Relaxed structures from a DFT study of CH2F2 adsorbed on Si(111), with one H on each top Si atom

They can include metastable forms and reference structures, such as a clean host or a free molecule. Learned potentials proposed many of the starting structures, and made any amorphous part.

A slab (CF2H20Si54), relaxed in r2SCAN+rVV10 with the first 27 atoms held:
77
Lattice="11.531 0 0 -5.7655 9.9862 0 0 0 27" pbc="T T F"
H 1.922 1.11 5
H 5.766 1.11 5
H 9.609 1.11 5
H 0 4.438 5
H 3.844 4.438 5
H 7.687 4.438 5
H -1.922 7.767 5
H 1.922 7.767 5
H 5.766 7.767 5
Si 1.922 1.11 6.496
Si 5.766 1.11 6.496
Si 9.609 1.11 6.496
Si 0 4.438 6.496
Si 3.844 4.438 6.496
Si 7.687 4.438 6.496
Si -1.922 7.767 6.496
Si 1.922 7.767 6.496
Si 5.766 7.767 6.496
Si 0 0 7.28
Si 3.844 0 7.28
Si 7.687 0 7.28
Si -1.922 3.329 7.28
Si 1.922 3.329 7.28
Si 5.766 3.329 7.28
Si -3.844 6.657 7.28
Si 0 6.657 7.28
Si 3.844 6.657 7.28
Si -0.001 0 9.629
Si 7.688 0 9.63
Si -1.922 3.328 9.629
Si 1.921 3.33 9.629
Si 5.766 3.33 9.63
Si 0.001 6.657 9.63
Si 3.843 6.657 9.631
Si 7.687 6.656 9.63
Si -1.92 9.985 9.625
Si 0.001 2.219 10.416
Si 3.844 2.217 10.409
Si 7.688 2.219 10.416
Si -1.921 5.547 10.416
Si 1.922 5.548 10.421
Si 5.765 5.548 10.422
Si -3.841 8.877 10.408
Si 0.001 8.876 10.415
Si 3.844 8.876 10.42
Si 0.001 2.219 12.767
Si 3.845 2.215 12.756
Si 7.687 2.216 12.768
Si -1.919 5.548 12.767
Si 1.922 5.549 12.774
Si 5.762 5.548 12.778
Si -3.839 8.878 12.755
Si 0.004 8.875 12.765
Si 3.841 8.877 12.773
Si 1.925 1.108 13.524
Si 5.764 1.108 13.527
Si 9.611 1.11 13.532
Si 0.001 4.436 13.533
Si 3.84 4.427 13.528
Si 7.69 4.437 13.527
Si -1.921 7.768 13.525
Si 1.921 7.767 13.54
Si 5.773 7.775 13.523
H 1.93 1.104 15.019
H 5.76 1.111 15.023
H 9.611 1.112 15.027
H -0.003 4.435 15.028
H 3.829 4.384 15.02
H 7.695 4.434 15.025
H -1.927 7.77 15.021
H 1.907 7.777 15.033
H 5.802 7.806 15.017
H 5.616 5.625 16.291
F 3.895 6.59 16.628
C 4.979 5.93 17.125
F 4.536 4.818 17.768
H 5.481 6.579 17.845

A slab (CF2H20Si54), relaxed in r2SCAN+rVV10 with the first 27 atoms held:
77
Lattice="11.531 0 0 -5.7655 9.9862 0 0 0 27" pbc="T T F"
H 1.922 1.11 5
H 5.766 1.11 5
H 9.609 1.11 5
H 0 4.438 5
H 3.844 4.438 5
H 7.687 4.438 5
H -1.922 7.767 5
H 1.922 7.767 5
H 5.766 7.767 5
Si 1.922 1.11 6.496
Si 5.766 1.11 6.496
Si 9.609 1.11 6.496
Si 0 4.438 6.496
Si 3.844 4.438 6.496
Si 7.687 4.438 6.496
Si -1.922 7.767 6.496
Si 1.922 7.767 6.496
Si 5.766 7.767 6.496
Si 0 0 7.28
Si 3.844 0 7.28
Si 7.687 0 7.28
Si -1.922 3.329 7.28
Si 1.922 3.329 7.28
Si 5.766 3.329 7.28
Si -3.844 6.657 7.28
Si 0 6.657 7.28
Si 3.844 6.657 7.28
Si -0.001 -0.001 9.629
Si 7.688 0 9.631
Si -1.922 3.329 9.629
Si 1.92 3.328 9.625
Si 5.767 3.329 9.629
Si -3.844 6.657 9.629
Si 0 6.659 9.63
Si 3.844 6.658 9.629
Si -1.921 9.985 9.63
Si 0 2.219 10.415
Si 3.843 2.22 10.408
Si 7.688 2.219 10.419
Si -1.921 5.548 10.416
Si 1.923 5.546 10.409
Si 5.766 5.548 10.416
Si -3.843 8.876 10.416
Si 0.002 8.877 10.422
Si 3.844 8.877 10.421
Si -0.002 2.218 12.765
Si 3.84 2.222 12.755
Si 7.691 2.219 12.773
Si -1.92 5.546 12.768
Si 1.922 5.544 12.756
Si 5.766 5.548 12.768
Si -3.845 8.877 12.767
Si 0.005 8.877 12.778
Si 3.845 8.878 12.774
Si 1.923 1.111 13.525
Si 5.76 1.119 13.522
Si 9.612 1.109 13.54
Si 0.003 4.437 13.527
Si 3.843 4.437 13.524
Si 7.688 4.439 13.532
Si -1.922 7.766 13.527
Si 1.928 7.756 13.528
Si 5.767 7.766 13.533
H 1.93 1.113 15.021
H 9.627 1.119 15.033
H 5.732 1.15 15.016
H 0.008 4.44 15.023
H 3.838 4.433 15.02
H 7.689 4.441 15.027
H 1.939 7.713 15.021
H -1.927 7.763 15.025
H 5.771 7.765 15.028
H 0.145 8.963 16.292
F 1.864 9.931 16.631
C 0.787 9.259 17.126
F 1.238 8.14 17.751
H 0.286 9.896 17.858

A slab (CF2H20Si54), relaxed in r2SCAN+rVV10 with the first 27 atoms held:
77
Lattice="11.531 0 0 -5.7655 9.9862 0 0 0 27" pbc="T T F"
H 1.922 1.11 5
H 5.766 1.11 5
H 9.609 1.11 5
H 0 4.438 5
H 3.844 4.438 5
H 7.687 4.438 5
H -1.922 7.767 5
H 1.922 7.767 5
H 5.766 7.767 5
Si 1.922 1.11 6.496
Si 5.766 1.11 6.496
Si 9.609 1.11 6.496
Si 0 4.438 6.496
Si 3.844 4.438 6.496
Si 7.687 4.438 6.496
Si -1.922 7.767 6.496
Si 1.922 7.767 6.496
Si 5.766 7.767 6.496
Si 0 0 7.28
Si 3.844 0 7.28
Si 7.687 0 7.28
Si -1.922 3.329 7.28
Si 1.922 3.329 7.28
Si 5.766 3.329 7.28
Si -3.844 6.657 7.28
Si 0 6.657 7.28
Si 3.844 6.657 7.28
Si 0.001 0.002 9.63
Si 3.845 0 9.628
Si 7.687 0 9.628
Si -1.919 3.328 9.631
Si 1.92 3.328 9.631
Si 5.766 3.33 9.627
Si -3.843 6.656 9.628
Si 0 6.657 9.629
Si 3.843 6.656 9.629
Si 0.001 2.218 10.429
Si 3.845 2.22 10.412
Si 7.688 2.22 10.411
Si -1.921 5.547 10.416
Si 1.922 5.547 10.416
Si 5.766 5.548 10.416
Si -3.842 8.875 10.412
Si 0.001 8.875 10.416
Si 3.844 8.876 10.412
Si 0.003 2.219 12.788
Si 3.847 2.22 12.761
Si 7.684 2.221 12.76
Si -1.919 5.546 12.767
Si 1.921 5.545 12.768
Si 5.766 5.545 12.769
Si -3.839 8.876 12.762
Si 0 8.876 12.768
Si 3.842 8.875 12.763
Si 1.933 1.106 13.529
Si 5.766 1.109 13.527
Si 9.601 1.108 13.523
Si 0.001 4.441 13.541
Si 3.844 4.436 13.53
Si 7.69 4.437 13.529
Si -1.921 7.765 13.529
Si 1.923 7.765 13.528
Si 5.768 7.767 13.521
H 1.973 1.093 15.021
H 5.768 1.113 15.023
H 9.565 1.098 15.018
H 3.845 4.433 15.026
H 7.69 4.433 15.024
H 0.001 4.461 15.035
H -1.924 7.767 15.025
H 1.927 7.768 15.024
H 5.768 7.771 15.019
H -0.004 0.179 16.34
F 0.049 2.148 16.7
C 0.094 0.873 17.179
F 1.306 0.684 17.764
H 10.845 0.757 17.935

A slab (CF2H20Si54), relaxed in r2SCAN+rVV10 with the first 27 atoms held:
77
Lattice="11.531 0 0 -5.7655 9.9862 0 0 0 27" pbc="T T F"
H 1.922 1.11 5
H 5.766 1.11 5
H 9.609 1.11 5
H 0 4.438 5
H 3.844 4.438 5
H 7.687 4.438 5
H -1.922 7.767 5
H 1.922 7.767 5
H 5.766 7.767 5
Si 1.922 1.11 6.496
Si 5.766 1.11 6.496
Si 9.609 1.11 6.496
Si 0 4.438 6.496
Si 3.844 4.438 6.496
Si 7.687 4.438 6.496
Si -1.922 7.767 6.496
Si 1.922 7.767 6.496
Si 5.766 7.767 6.496
Si 0 0 7.28
Si 3.844 0 7.28
Si 7.687 0 7.28
Si -1.922 3.329 7.28
Si 1.922 3.329 7.28
Si 5.766 3.329 7.28
Si -3.844 6.657 7.28
Si 0 6.657 7.28
Si 3.844 6.657 7.28
Si 3.845 0 9.629
Si 11.529 -0.001 9.63
Si -1.922 3.329 9.628
Si 1.923 3.33 9.628
Si 5.765 3.328 9.627
Si -3.843 6.657 9.628
Si 0.001 6.657 9.629
Si 3.843 6.66 9.631
Si 1.924 9.984 9.631
Si 0.002 2.219 10.412
Si 3.844 2.218 10.416
Si 7.687 2.219 10.411
Si -1.921 5.548 10.416
Si 1.923 5.548 10.416
Si 5.766 5.546 10.411
Si -3.842 8.877 10.412
Si 0.002 8.876 10.416
Si 3.845 8.877 10.43
Si -0.001 2.221 12.762
Si 3.846 2.219 12.768
Si 7.685 2.22 12.76
Si -1.92 5.547 12.768
Si 1.923 5.55 12.767
Si 5.767 5.542 12.76
Si -3.84 8.874 12.762
Si 0.004 8.876 12.768
Si 3.843 8.877 12.789
Si 1.921 1.109 13.522
Si 5.768 1.108 13.53
Si 9.607 1.119 13.527
Si 0.003 4.438 13.529
Si 3.844 4.439 13.529
Si 7.688 4.437 13.527
Si -1.919 7.767 13.528
Si 1.92 7.764 13.542
Si 5.773 7.758 13.523
H 1.92 1.107 15.019
H 5.771 1.111 15.025
H 9.596 1.162 15.02
H 0.003 4.433 15.025
H 3.849 4.44 15.024
H 7.684 4.435 15.023
H 5.802 7.729 15.017
H -1.924 7.769 15.024
H 1.903 7.754 15.035
H 5.62 9.903 16.302
F 3.902 8.951 16.686
C 4.985 9.636 17.15
F 10.306 0.791 17.74
H 5.491 9.024 17.899
